Relaxed point defects in SiGa2S2 (P-3m1)

Each is one defect in a periodic cell, named by the atoms that it adds and removes. Nearby atoms may have rearranged, and its site needn't be the most stable one. Unless it was free, the lattice is the bulk crystal's, which may come from another functional.

Ga in place of one S atom (Ga73S71Si36, charge +1), loosely relaxed in r2SCAN+rVV10:
180
Lattice="10.9819 0 0 5.491 9.5106 0 0 0 36.9355" pbc="T T T"
Si 3.655 0.003 1.147
Si 7.316 0.003 1.145
Si 10.976 0.003 1.146
Si 5.485 3.173 1.145
Si 9.146 3.173 1.144
Si 12.807 3.172 1.145
Si 7.316 6.344 1.147
Si 10.976 6.343 1.149
Si 14.638 6.343 1.146
Si 3.655 2.117 2.015
Si 7.315 2.117 2.014
Si 10.975 2.117 2.014
Si 5.485 5.287 2.015
Si 9.145 5.286 2.014
Si 12.807 5.286 2.014
Si 7.315 8.458 2.016
Si 10.977 8.458 2.015
Si 14.636 8.458 2.014
Ga 3.654 2.123 4.41
Ga 7.311 2.123 4.409
Ga 10.97 2.122 4.409
Ga 5.482 5.29 4.41
Ga 9.141 5.291 4.409
Ga 12.803 5.293 4.409
Ga 7.311 8.464 4.411
Ga 10.974 8.465 4.409
Ga 14.632 8.465 4.409
S 1.824 1.064 5.436
S 5.484 1.063 5.439
S 9.143 1.063 5.437
S 3.653 4.233 5.438
S 7.315 4.232 5.439
S 10.974 4.233 5.436
S 5.483 7.402 5.435
S 9.144 7.403 5.435
S 12.805 7.404 5.437
S 3.66 0.007 8.638
S 7.317 0.009 8.638
S 10.982 0.006 8.644
S 5.489 3.183 8.639
S 9.149 3.183 8.641
S 12.812 3.181 8.646
S 7.319 6.349 8.632
S 10.978 6.352 8.636
S 14.644 6.35 8.64
Ga 1.83 1.066 9.675
Ga 5.486 1.071 9.674
Ga 9.147 1.068 9.67
Ga 3.661 4.242 9.678
Ga 7.316 4.243 9.675
Ga 10.978 4.244 9.674
Ga 5.491 7.405 9.678
Ga 9.145 7.407 9.674
Ga 12.809 7.408 9.672
Ga 1.839 1.045 12.111
Ga 5.499 1.048 12.11
Ga 9.166 1.047 12.104
Ga 3.674 4.217 12.115
Ga 7.333 4.218 12.11
Ga 10.991 4.221 12.107
Ga 5.504 7.395 12.115
Ga 9.165 7.391 12.11
Ga 12.821 7.388 12.106
S 7.335 2.103 13.148
S 10.99 2.109 13.149
S 12.822 5.277 13.146
S 10.994 8.449 13.15
S 14.648 8.451 13.15
S 3.666 2.103 13.153
S 5.505 5.281 13.154
S 9.16 5.279 13.151
S 7.335 8.449 13.157
S 5.514 1.015 16.28
S 9.201 0.993 16.326
S 3.684 4.174 16.315
S 7.371 4.172 16.327
S 11.038 4.212 16.289
S 5.524 7.374 16.316
S 9.177 7.373 16.28
S 12.847 7.361 16.271
S 1.82 1.036 16.396
Ga 9.243 3.109 17.248
Ga 5.518 3.106 17.324
Ga 3.693 6.299 17.305
Ga 7.362 6.31 17.313
Ga 11.014 6.329 17.314
Ga 9.181 9.473 17.33
Ga 12.829 9.46 17.317
Ga 1.851 3.153 17.404
Ga 5.509 9.455 17.452
Ga 5.506 3.139 19.746
Ga 9.145 3.257 19.704
Ga 3.67 6.294 19.717
Ga 7.338 6.291 19.728
Ga 11.009 6.382 19.743
Ga 9.15 9.493 19.747
Ga 12.831 9.467 19.743
Ga 12.753 3.323 19.871
Ga 5.418 9.344 19.928
S 3.664 2.102 20.777
S 7.405 2.09 20.771
S 5.511 5.241 20.761
S 9.192 5.282 20.788
S 12.841 5.39 20.828
S 7.377 8.34 20.79
S 14.565 8.307 20.825
S 10.985 8.472 20.791
Ga 11.206 1.869 21.197
S 1.724 1.141 23.689
S 9.153 1.118 23.746
S 3.626 4.287 23.744
S 5.451 7.436 23.731
S 5.456 1.094 23.765
S 7.292 4.274 23.758
S 10.946 4.252 23.769
S 9.12 7.446 23.766
S 12.772 7.446 23.784
Ga 3.62 2.18 24.753
Ga 7.286 2.167 24.783
Ga 5.459 5.335 24.782
Ga 9.107 5.335 24.802
Ga 12.788 5.332 24.805
Ga 7.266 8.495 24.755
Ga 10.942 8.499 24.816
Ga 14.62 8.488 24.789
Ga 10.93 2.176 24.867
Ga 3.624 2.126 27.199
Ga 7.316 2.124 27.215
Ga 5.47 5.314 27.202
Ga 9.136 5.306 27.229
Ga 12.79 5.306 27.233
Ga 7.293 8.502 27.202
Ga 10.955 8.47 27.238
Ga 14.628 8.484 27.223
Ga 10.965 2.142 27.286
S 3.626 0.032 28.245
S 5.465 3.191 28.204
S 7.296 6.381 28.222
S 14.628 6.367 28.243
S 7.304 0.023 28.253
S 10.963 0.022 28.271
S 9.121 3.2 28.273
S 12.806 3.197 28.27
S 10.96 6.359 28.266
S 3.668 2.104 31.438
S 7.326 2.106 31.439
S 10.988 2.105 31.443
S 5.498 5.275 31.433
S 9.156 5.278 31.438
S 12.819 5.278 31.441
S 7.327 8.445 31.437
S 10.985 8.446 31.439
S 14.649 8.444 31.44
Ga 1.842 1.043 32.473
Ga 5.498 1.044 32.474
Ga 9.157 1.043 32.472
Ga 3.671 4.215 32.471
Ga 7.328 4.218 32.472
Ga 10.989 4.22 32.472
Ga 5.501 7.384 32.472
Ga 9.158 7.387 32.475
Ga 12.818 7.388 32.473
Si 1.835 1.049 34.866
Si 5.495 1.05 34.866
Si 9.155 1.05 34.865
Si 3.665 4.22 34.864
Si 7.325 4.222 34.865
Si 10.987 4.222 34.865
Si 5.495 7.391 34.866
Si 9.157 7.391 34.867
Si 12.816 7.39 34.866
Si 1.835 3.164 35.733
Si 5.495 3.164 35.734
Si 9.155 3.165 35.732
Si 3.664 6.334 35.734
Si 7.325 6.335 35.736
Si 10.986 6.334 35.738
Si 5.494 9.505 35.735
Si 9.156 9.505 35.736
Si 12.816 9.505 35.734

Ga in place of one S atom (Ga73S71Si36, charge -1), relaxed in r2SCAN+rVV10:
180
Lattice="10.9819 0 0 5.491 9.5106 0 0 0 36.9355" pbc="T T T"
Si 10.982 0.011 1.11
Si 9.156 3.167 1.113
Si 12.806 3.165 1.111
Si 5.491 3.175 1.157
Si 3.663 6.338 1.154
Si 7.319 6.338 1.155
Si 10.982 6.35 1.196
Si 9.157 9.507 1.199
Si 12.806 9.505 1.197
Si 3.651 2.129 2.017
Si 7.328 2.127 2.017
Si 10.979 2.118 1.998
Si 5.489 5.287 2.027
Si 9.145 5.272 2.015
Si 12.815 5.272 2.013
Si 7.304 8.458 2.014
Si 14.656 8.458 2.013
Si 10.98 8.457 2.072
Ga 3.652 2.135 4.403
Ga 7.314 2.13 4.403
Ga 10.972 2.125 4.386
Ga 5.483 5.292 4.414
Ga 9.133 5.284 4.402
Ga 12.816 5.286 4.401
Ga 7.299 8.46 4.402
Ga 10.976 8.475 4.443
Ga 14.643 8.46 4.4
S 1.821 1.065 5.435
S 9.149 1.064 5.437
S 10.977 4.233 5.435
S 9.136 7.398 5.446
S 12.818 7.396 5.45
S 5.484 1.083 5.46
S 3.658 4.234 5.464
S 7.311 4.231 5.462
S 5.482 7.401 5.461
S 3.654 0.011 8.588
S 7.317 0.012 8.59
S 10.977 0.01 8.585
S 5.485 3.182 8.59
S 9.144 3.18 8.591
S 12.809 3.18 8.594
S 14.64 6.35 8.595
S 7.314 6.35 8.591
S 10.977 6.351 8.592
Ga 1.822 1.065 9.618
Ga 5.483 1.07 9.616
Ga 9.148 1.067 9.617
Ga 3.657 4.239 9.621
Ga 7.313 4.241 9.619
Ga 10.974 4.238 9.616
Ga 5.486 7.412 9.62
Ga 9.142 7.411 9.616
Ga 12.807 7.412 9.617
Ga 5.499 1.043 12.049
Ga 9.157 1.046 12.049
Ga 10.988 4.224 12.048
Ga 12.817 7.388 12.049
Ga 1.845 1.046 12.051
Ga 3.668 4.219 12.053
Ga 7.331 4.222 12.052
Ga 5.503 7.381 12.053
Ga 9.159 7.388 12.05
S 3.672 2.107 13.093
S 7.326 2.108 13.09
S 10.989 2.107 13.083
S 5.499 5.272 13.099
S 9.159 5.279 13.096
S 12.817 5.278 13.093
S 7.328 8.447 13.094
S 10.987 8.446 13.095
S 14.651 8.445 13.088
S 1.833 1.053 16.224
S 5.496 1.052 16.221
S 9.155 1.053 16.219
S 3.664 4.223 16.22
S 7.325 4.221 16.221
S 10.986 4.222 16.223
S 5.494 7.393 16.224
S 9.155 7.393 16.23
S 12.816 7.394 16.223
Ga 1.838 3.164 17.258
Ga 5.495 3.163 17.256
Ga 9.156 3.162 17.257
Ga 3.666 6.332 17.258
Ga 7.324 6.33 17.259
Ga 10.99 6.331 17.26
Ga 5.494 9.504 17.258
Ga 9.158 9.507 17.258
Ga 12.819 9.505 17.257
Ga 3.655 0.005 19.688
Ga 7.316 0.005 19.687
Ga 10.978 0.007 19.689
Ga 5.484 3.181 19.686
Ga 9.149 3.181 19.688
Ga 12.807 3.181 19.69
Ga 10.976 6.348 19.69
Ga 14.636 6.348 19.689
Ga 7.318 6.351 19.689
S 3.658 2.117 20.719
S 7.318 2.119 20.715
S 10.979 2.118 20.721
S 5.489 5.29 20.721
S 9.148 5.29 20.724
S 12.808 5.29 20.724
S 7.318 8.459 20.726
S 10.979 8.459 20.723
S 14.639 8.458 20.721
S 1.82 1.064 23.86
S 5.482 1.07 23.879
S 9.145 1.062 23.859
S 3.652 4.231 23.854
S 7.317 4.229 23.855
S 10.973 4.242 23.857
S 5.484 7.409 23.861
S 9.143 7.403 23.883
S 12.804 7.402 23.879
Ga 3.642 2.128 24.914
Ga 7.32 2.126 24.914
Ga 10.971 2.13 24.892
Ga 5.483 5.29 24.893
Ga 9.139 5.284 24.915
Ga 12.807 5.284 24.913
Ga 7.305 8.469 24.916
Ga 10.974 8.468 24.919
Ga 14.637 8.467 24.914
Ga 3.661 2.098 27.347
Ga 7.332 2.1 27.349
Ga 10.987 2.101 27.326
Ga 5.499 5.275 27.32
Ga 9.163 5.268 27.349
Ga 12.813 5.27 27.346
Ga 7.322 8.447 27.348
Ga 10.989 8.441 27.346
Ga 14.649 8.447 27.348
S 5.495 3.169 28.348
S 0.003 0.004 28.385
S 1.824 3.156 28.38
S 9.167 3.155 28.382
S 3.67 6.326 28.353
S 7.322 6.327 28.353
S 10.988 6.332 28.374
S 9.156 9.498 28.368
S 12.817 9.5 28.372
S 7.236 2.11 31.45
S 3.76 2.118 31.451
S 5.495 5.286 31.471
S 9.123 5.359 31.455
S 12.85 5.358 31.467
S 7.373 8.362 31.458
S 14.595 8.374 31.472
S 10.986 8.451 31.515
Ga 10.997 2.092 31.679
Ga 1.934 0.993 32.393
Ga 9.073 1.004 32.396
Ga 10.987 4.303 32.396
Ga 5.498 1.056 32.538
Ga 3.657 4.223 32.482
Ga 7.338 4.221 32.474
Ga 5.496 7.403 32.489
Ga 9.159 7.385 32.541
Ga 12.817 7.385 32.542
Si 1.874 1.028 34.826
Si 9.119 1.03 34.829
Si 10.986 4.26 34.83
Si 5.496 1.038 34.928
Si 3.661 4.216 34.875
Si 7.33 4.218 34.87
Si 5.497 7.399 34.879
Si 9.167 7.397 34.928
Si 12.808 7.397 34.926
Si 10.986 0.022 35.688
Si 5.496 3.172 35.744
Si 9.172 3.155 35.693
Si 12.796 3.153 35.69
Si 3.669 6.333 35.742
Si 7.32 6.332 35.742
Si 10.987 6.329 35.795
Si 9.148 9.51 35.799
Si 12.822 9.508 35.797

Si in place of one Ga atom (Ga71S72Si37, charge +1), relaxed in r2SCAN+rVV10:
180
Lattice="10.9819 0 0 5.491 9.5106 0 0 0 36.9355" pbc="T T T"
Si 5.491 3.178 1.171
Si 9.146 3.176 1.2
Si 12.814 3.177 1.203
Si 3.668 6.336 1.166
Si 7.314 6.336 1.169
Si 10.981 6.351 1.179
Si 9.154 9.51 1.178
Si 12.805 9.508 1.179
Si 16.47 9.509 1.202
Si 3.667 2.115 2.037
Si 7.311 2.113 2.039
Si 9.148 5.299 2.04
Si 12.812 5.302 2.04
Si 7.325 8.45 2.037
Si 14.631 8.447 2.038
Si 10.978 2.118 2.079
Si 5.489 5.286 2.054
Si 10.977 8.46 2.056
Si 10.985 2.118 4.439
Ga 3.688 2.177 4.416
Ga 7.278 2.17 4.418
Ga 5.486 5.289 4.444
Ga 9.09 5.306 4.42
Ga 12.865 5.307 4.42
Ga 7.295 8.412 4.416
Ga 14.655 8.413 4.417
Ga 10.98 8.474 4.441
S 1.729 1.123 5.384
S 9.253 1.131 5.379
S 10.976 4.108 5.381
S 5.48 1.073 5.484
S 3.664 4.243 5.501
S 7.313 4.238 5.497
S 5.485 7.394 5.49
S 9.149 7.41 5.482
S 12.811 7.405 5.488
S 3.646 0.016 8.561
S 7.325 0.017 8.566
S 10.979 0.009 8.568
S 5.484 3.179 8.573
S 9.144 3.179 8.575
S 12.809 3.179 8.576
S 10.976 6.34 8.565
S 7.316 6.351 8.578
S 14.637 6.35 8.581
Ga 1.819 1.067 9.626
Ga 5.482 1.066 9.613
Ga 9.153 1.068 9.625
Ga 3.657 4.238 9.625
Ga 7.312 4.239 9.624
Ga 10.974 4.234 9.624
Ga 5.486 7.413 9.625
Ga 9.146 7.414 9.613
Ga 12.802 7.413 9.613
Ga 1.844 1.045 12.062
Ga 5.5 1.045 12.051
Ga 9.155 1.046 12.06
Ga 3.671 4.221 12.06
Ga 7.329 4.222 12.059
Ga 10.986 4.224 12.06
Ga 5.502 7.378 12.061
Ga 9.156 7.385 12.052
Ga 12.817 7.388 12.051
S 3.673 2.107 13.081
S 7.325 2.109 13.082
S 10.988 2.106 13.076
S 5.5 5.272 13.094
S 9.156 5.278 13.089
S 12.818 5.279 13.081
S 7.327 8.444 13.085
S 10.984 8.445 13.075
S 14.65 8.443 13.077
S 1.832 1.051 16.215
S 5.496 1.051 16.215
S 9.155 1.052 16.211
S 3.665 4.223 16.212
S 7.325 4.219 16.211
S 10.985 4.221 16.214
S 5.494 7.393 16.213
S 9.156 7.392 16.222
S 12.816 7.392 16.216
Ga 1.837 3.163 17.252
Ga 5.496 3.163 17.251
Ga 9.156 3.161 17.252
Ga 3.667 6.331 17.253
Ga 7.323 6.329 17.251
Ga 10.99 6.33 17.255
Ga 5.494 9.503 17.253
Ga 9.157 9.506 17.254
Ga 12.82 9.503 17.253
Ga 3.654 0.004 19.688
Ga 7.317 0.005 19.685
Ga 10.977 0.008 19.688
Ga 5.483 3.18 19.685
Ga 9.149 3.179 19.687
Ga 12.807 3.18 19.688
Ga 10.976 6.348 19.688
Ga 14.635 6.346 19.688
Ga 7.319 6.35 19.686
S 3.657 2.116 20.719
S 7.317 2.118 20.715
S 10.98 2.118 20.721
S 5.49 5.29 20.718
S 9.148 5.288 20.722
S 12.806 5.289 20.723
S 7.316 8.458 20.724
S 10.979 8.459 20.722
S 14.639 8.457 20.72
S 5.486 1.065 23.849
S 7.314 4.232 23.848
S 10.973 4.239 23.847
S 1.822 1.065 23.856
S 9.146 1.063 23.85
S 3.657 4.233 23.851
S 5.483 7.405 23.858
S 9.147 7.402 23.854
S 12.801 7.403 23.851
Ga 3.655 2.122 24.882
Ga 7.315 2.122 24.881
Ga 10.971 2.129 24.88
Ga 5.485 5.289 24.884
Ga 9.141 5.289 24.882
Ga 12.806 5.291 24.879
Ga 7.315 8.463 24.882
Ga 10.975 8.468 24.883
Ga 14.628 8.464 24.882
Ga 3.667 2.099 27.319
Ga 7.331 2.1 27.319
Ga 10.987 2.099 27.318
Ga 5.499 5.27 27.319
Ga 9.161 5.27 27.319
Ga 12.816 5.271 27.316
Ga 7.326 8.444 27.318
Ga 10.99 8.44 27.319
Ga 14.65 8.445 27.318
S 1.835 3.161 28.36
S 5.497 3.159 28.362
S 9.158 3.16 28.364
S 3.665 6.33 28.36
S 7.328 6.331 28.362
S 10.988 6.329 28.366
S 5.496 9.501 28.367
S 9.157 9.498 28.362
S 12.817 9.5 28.365
S 3.666 2.108 31.495
S 7.326 2.108 31.5
S 10.988 2.108 31.5
S 5.495 5.277 31.515
S 9.159 5.277 31.492
S 12.817 5.278 31.491
S 7.326 8.449 31.496
S 10.987 8.444 31.49
S 14.649 8.446 31.499
Ga 1.839 1.047 32.513
Ga 5.496 1.042 32.509
Ga 9.159 1.047 32.512
Ga 3.659 4.214 32.516
Ga 7.336 4.217 32.516
Ga 10.991 4.221 32.511
Ga 5.5 7.394 32.519
Ga 9.159 7.388 32.509
Ga 12.817 7.386 32.51
Si 5.496 1.049 34.903
Si 1.834 1.052 34.91
Si 9.155 1.052 34.908
Si 3.658 4.215 34.912
Si 7.333 4.217 34.911
Si 10.986 4.223 34.908
Si 5.496 7.402 34.914
Si 9.157 7.392 34.903
Si 12.816 7.392 34.903
Si 10.983 0.009 35.784
Si 5.494 3.166 35.763
Si 9.163 3.163 35.782
Si 12.805 3.163 35.784
Si 3.665 6.335 35.76
Si 7.325 6.337 35.762
Si 10.985 6.34 35.769
Si 9.155 9.507 35.768
Si 12.814 9.506 35.769

Si in place of one Ga atom (Ga71S72Si37, charge -1), loosely relaxed in r2SCAN+rVV10:
180
Lattice="10.9819 0 0 5.491 9.5106 0 0 0 36.9355" pbc="T T T"
Si 3.657 0.017 1.169
Si 7.317 0.017 1.167
Si 10.978 0.017 1.168
Si 5.487 3.188 1.17
Si 9.148 3.187 1.167
Si 12.809 3.187 1.168
Si 7.317 6.357 1.168
Si 10.978 6.357 1.164
Si 14.638 6.357 1.166
Si 3.655 2.134 2.032
Si 7.316 2.134 2.031
Si 10.976 2.134 2.031
Si 5.484 5.305 2.032
Si 9.146 5.304 2.03
Si 12.806 5.304 2.031
Si 7.316 8.474 2.031
Si 10.977 8.472 2.03
Si 14.636 8.474 2.03
Ga 3.645 2.158 4.418
Ga 7.31 2.155 4.418
Ga 10.97 2.158 4.417
Ga 5.476 5.329 4.418
Ga 9.142 5.327 4.416
Ga 12.8 5.327 4.417
Ga 7.309 8.497 4.418
Ga 10.971 8.495 4.417
Ga 14.628 8.495 4.417
S 1.817 1.098 5.445
S 5.48 1.097 5.443
S 9.141 1.096 5.445
S 3.649 4.267 5.446
S 7.31 4.267 5.442
S 10.972 4.268 5.445
S 5.478 7.44 5.445
S 9.143 7.437 5.443
S 12.801 7.436 5.447
S 3.607 0.056 8.555
S 7.278 0.061 8.577
S 10.934 0.066 8.573
S 5.453 3.23 8.572
S 9.108 3.233 8.577
S 12.773 3.231 8.58
S 7.279 6.42 8.555
S 10.941 6.399 8.58
S 14.602 6.399 8.583
Ga 1.785 1.116 9.612
Ga 5.431 1.112 9.602
Ga 9.105 1.123 9.623
Ga 3.624 4.285 9.62
Ga 7.277 4.314 9.601
Ga 10.938 4.286 9.619
Ga 5.451 7.467 9.613
Ga 9.105 7.465 9.614
Ga 12.769 7.462 9.618
Ga 1.796 1.101 12.047
Ga 5.441 1.103 12.029
Ga 7.279 4.293 12.025
Ga 5.458 7.447 12.046
Ga 12.781 7.446 12.049
Ga 9.104 1.106 12.057
Ga 3.629 4.27 12.054
Ga 10.951 4.266 12.051
Ga 9.116 7.448 12.05
S 7.253 2.186 13.028
S 3.619 2.158 13.082
S 10.947 2.155 13.076
S 5.455 5.34 13.081
S 9.115 5.33 13.069
S 12.777 5.331 13.073
S 7.284 8.503 13.084
S 10.947 8.506 13.073
S 14.609 8.5 13.074
S 8.812 1.217 15.808
S 5.38 1.065 16.241
S 3.628 4.25 16.221
S 10.958 4.208 16.19
S 9.129 7.406 16.248
S 12.782 7.397 16.192
S 7.251 4.337 16.261
S 1.742 0.984 16.368
S 5.474 7.57 16.368
Ga 7.329 0.079 17.113
Ga 9.078 3.079 17.118
Ga 5.465 3.184 17.244
Ga 10.97 6.314 17.237
Ga 12.773 3.188 17.275
Ga 7.304 6.425 17.348
Ga 14.596 6.372 17.27
Si 10.9 0.108 17.395
Ga 9.11 9.477 17.351
Ga 9.217 3.047 19.566
Ga 12.935 9.501 19.563
Ga 1.855 3.143 19.707
Ga 5.522 3.146 19.67
Ga 3.692 6.331 19.697
Ga 11.026 6.299 19.668
Ga 5.771 9.354 19.744
Ga 7.398 6.345 19.78
Ga 9.196 9.434 19.783
S 11.036 2.043 20.693
S 3.7 2.088 20.73
S 7.369 2.073 20.665
S 9.228 5.162 20.66
S 5.523 5.255 20.723
S 12.849 5.259 20.734
S 11.118 8.423 20.666
S 14.729 8.444 20.674
S 7.547 8.321 21.017
S 1.857 1.018 23.849
S 5.52 1.014 23.845
S 9.182 1.016 23.84
S 3.689 4.189 23.847
S 7.352 4.188 23.849
S 11.015 4.185 23.849
S 5.521 7.363 23.847
S 12.844 7.359 23.842
S 9.202 7.342 23.869
Ga 3.687 2.075 24.872
Ga 7.351 2.07 24.871
Ga 11.008 2.074 24.876
Ga 9.186 5.234 24.886
Ga 5.517 5.252 24.87
Ga 12.841 5.252 24.874
Ga 7.359 8.413 24.87
Ga 11.02 8.415 24.884
Ga 14.668 8.417 24.873
Ga 3.696 2.057 27.302
Ga 7.363 2.054 27.304
Ga 11.02 2.053 27.308
Ga 5.53 5.235 27.302
Ga 9.193 5.217 27.316
Ga 12.849 5.234 27.307
Ga 7.359 8.396 27.303
Ga 11.031 8.403 27.314
Ga 14.685 8.399 27.307
S 1.867 3.118 28.342
S 5.527 3.119 28.337
S 3.698 6.289 28.347
S 7.36 6.286 28.347
S 5.532 9.454 28.35
S 9.189 9.458 28.343
S 9.189 3.106 28.356
S 11.018 6.29 28.351
S 12.858 9.46 28.356
S 3.67 2.077 31.48
S 7.328 2.077 31.483
S 10.992 2.074 31.482
S 5.499 5.246 31.482
S 9.16 5.248 31.486
S 12.822 5.247 31.481
S 7.329 8.417 31.483
S 10.99 8.417 31.483
S 14.653 8.417 31.481
Ga 1.842 1.018 32.512
Ga 5.5 1.018 32.511
Ga 9.161 1.017 32.51
Ga 3.67 4.186 32.51
Ga 7.329 4.187 32.511
Ga 10.995 4.184 32.509
Ga 5.5 7.356 32.511
Ga 9.16 7.359 32.512
Ga 12.825 7.357 32.509
Si 1.834 1.041 34.897
Si 5.494 1.041 34.897
Si 9.154 1.04 34.896
Si 3.664 4.21 34.896
Si 7.323 4.21 34.897
Si 10.986 4.209 34.895
Si 5.494 7.38 34.897
Si 9.154 7.381 34.897
Si 12.816 7.38 34.895
Si 1.832 3.158 35.761
Si 5.492 3.158 35.762
Si 9.153 3.157 35.759
Si 3.662 6.326 35.76
Si 7.323 6.327 35.76
Si 10.983 6.327 35.757
Si 5.492 9.497 35.759
Si 9.153 9.498 35.761
Si 12.813 9.497 35.759

Si in place of one S atom (Ga72S71Si37, charge -2), loosely relaxed in r2SCAN+rVV10:
180
Lattice="10.9819 0 0 5.491 9.5106 0 0 0 36.9355" pbc="T T T"
Si 3.658 0.025 1.171
Si 7.319 0.025 1.174
Si 10.979 0.025 1.171
Si 5.488 3.196 1.175
Si 9.149 3.193 1.173
Si 12.81 3.194 1.172
Si 7.319 6.367 1.171
Si 10.98 6.365 1.17
Si 14.641 6.366 1.173
Si 3.656 2.141 2.037
Si 7.317 2.143 2.039
Si 10.979 2.142 2.036
Si 5.488 5.314 2.038
Si 9.147 5.312 2.034
Si 12.809 5.312 2.034
Si 7.317 8.485 2.036
Si 10.977 8.483 2.036
Si 14.639 8.484 2.036
Ga 3.647 2.18 4.424
Ga 7.314 2.183 4.425
Ga 10.978 2.178 4.422
Ga 9.142 5.35 4.421
Ga 12.806 5.345 4.42
Ga 5.483 5.35 4.424
Ga 7.311 8.524 4.421
Ga 10.969 8.522 4.423
Ga 14.639 8.521 4.422
S 12.806 7.459 5.449
S 1.824 1.119 5.462
S 5.483 1.122 5.457
S 9.147 1.121 5.455
S 3.655 4.289 5.459
S 7.315 4.292 5.461
S 10.975 4.289 5.454
S 5.486 7.46 5.457
S 9.143 7.46 5.455
S 3.654 0.02 8.603
S 7.316 0.018 8.598
S 10.974 0.02 8.595
S 5.483 3.192 8.597
S 9.148 3.192 8.594
S 12.805 3.192 8.601
S 7.313 6.357 8.596
S 10.979 6.355 8.6
S 14.636 6.358 8.598
Ga 1.82 1.078 9.643
Ga 5.486 1.08 9.642
Ga 9.144 1.081 9.64
Ga 3.653 4.249 9.646
Ga 7.315 4.247 9.642
Ga 10.972 4.248 9.649
Ga 5.484 7.418 9.64
Ga 9.144 7.413 9.64
Ga 12.806 7.418 9.644
Ga 1.835 1.058 12.071
Ga 5.499 1.057 12.072
Ga 9.157 1.059 12.069
Ga 3.664 4.225 12.075
Ga 7.329 4.224 12.073
Ga 10.985 4.226 12.077
Ga 5.497 7.394 12.07
Ga 9.159 7.391 12.072
Ga 12.816 7.394 12.073
S 3.666 2.112 13.096
S 7.327 2.113 13.098
S 10.985 2.113 13.099
S 5.496 5.283 13.091
S 9.155 5.283 13.101
S 12.815 5.284 13.099
S 7.327 8.456 13.091
S 10.986 8.456 13.093
S 14.647 8.459 13.09
S 5.491 1.047 16.221
S 3.671 4.225 16.165
S 7.306 4.229 16.17
S 5.49 7.377 16.163
S 9.154 7.396 16.225
S 12.81 7.396 16.223
S 1.823 1.051 16.252
S 9.155 1.051 16.253
S 10.978 4.216 16.258
Ga 5.491 3.18 17.229
Ga 3.677 6.32 17.233
Ga 7.306 6.323 17.233
Ga 3.653 0.001 17.278
Ga 1.854 3.172 17.329
Ga 9.127 3.171 17.336
Ga 10.984 6.325 17.278
Ga 5.491 9.465 17.328
Ga 12.82 9.509 17.281
Ga 3.647 0.006 19.714
Ga 7.311 0 19.717
Ga 5.475 3.172 19.66
Ga 10.974 6.339 19.714
Ga 7.322 6.358 19.663
Ga 14.622 6.354 19.662
Ga 10.973 0.086 19.781
Ga 9.182 3.138 19.791
Ga 12.751 3.137 19.783
S 3.712 2.117 20.717
S 7.245 2.113 20.717
S 5.483 5.292 20.682
S 9.111 5.333 20.712
S 12.838 5.328 20.708
S 7.334 8.414 20.712
S 14.617 8.414 20.707
S 10.97 8.453 20.737
Si 10.969 2.116 20.916
S 1.836 1.054 23.841
S 5.481 1.058 23.844
S 9.126 1.053 23.837
S 3.652 4.234 23.833
S 7.316 4.235 23.834
S 10.971 4.252 23.834
S 5.485 7.406 23.836
S 9.144 7.405 23.84
S 12.8 7.403 23.836
Ga 10.969 2.123 24.82
Ga 3.658 2.124 24.865
Ga 7.304 2.123 24.862
Ga 5.483 5.292 24.852
Ga 9.141 5.299 24.865
Ga 12.804 5.296 24.86
Ga 7.317 8.458 24.867
Ga 10.972 8.458 24.862
Ga 14.628 8.457 24.858
Ga 3.666 2.102 27.289
Ga 7.32 2.106 27.288
Ga 10.984 2.101 27.258
Ga 5.496 5.267 27.28
Ga 9.151 5.269 27.289
Ga 12.82 5.266 27.285
Ga 7.324 8.433 27.291
Ga 10.985 8.434 27.287
Ga 14.65 8.433 27.285
S 1.826 3.154 28.324
S 5.491 3.165 28.342
S 9.158 3.155 28.324
S 3.668 6.322 28.335
S 7.317 6.321 28.342
S 10.986 6.321 28.332
S 5.493 9.505 28.321
S 9.154 9.498 28.33
S 12.816 9.498 28.324
S 3.667 2.053 31.492
S 7.33 2.053 31.486
S 10.987 2.052 31.483
S 5.498 5.223 31.488
S 9.158 5.22 31.48
S 12.819 5.223 31.481
S 7.326 8.393 31.486
S 10.989 8.391 31.485
S 14.649 8.393 31.478
Ga 1.834 0.992 32.517
Ga 5.503 0.99 32.517
Ga 9.162 0.988 32.516
Ga 3.668 4.167 32.519
Ga 7.332 4.163 32.518
Ga 10.99 4.162 32.514
Ga 5.495 7.335 32.515
Ga 9.159 7.328 32.514
Ga 12.826 7.332 32.514
Si 1.834 1.028 34.902
Si 5.496 1.028 34.903
Si 9.156 1.027 34.902
Si 3.665 4.2 34.904
Si 7.326 4.199 34.904
Si 10.986 4.197 34.9
Si 5.494 7.37 34.901
Si 9.156 7.368 34.9
Si 12.818 7.37 34.9
Si 1.833 3.146 35.765
Si 5.494 3.146 35.767
Si 9.155 3.145 35.766
Si 3.663 6.317 35.766
Si 7.324 6.318 35.764
Si 10.985 6.315 35.763
Si 5.493 9.486 35.765
Si 9.154 9.486 35.764
Si 12.815 9.486 35.767
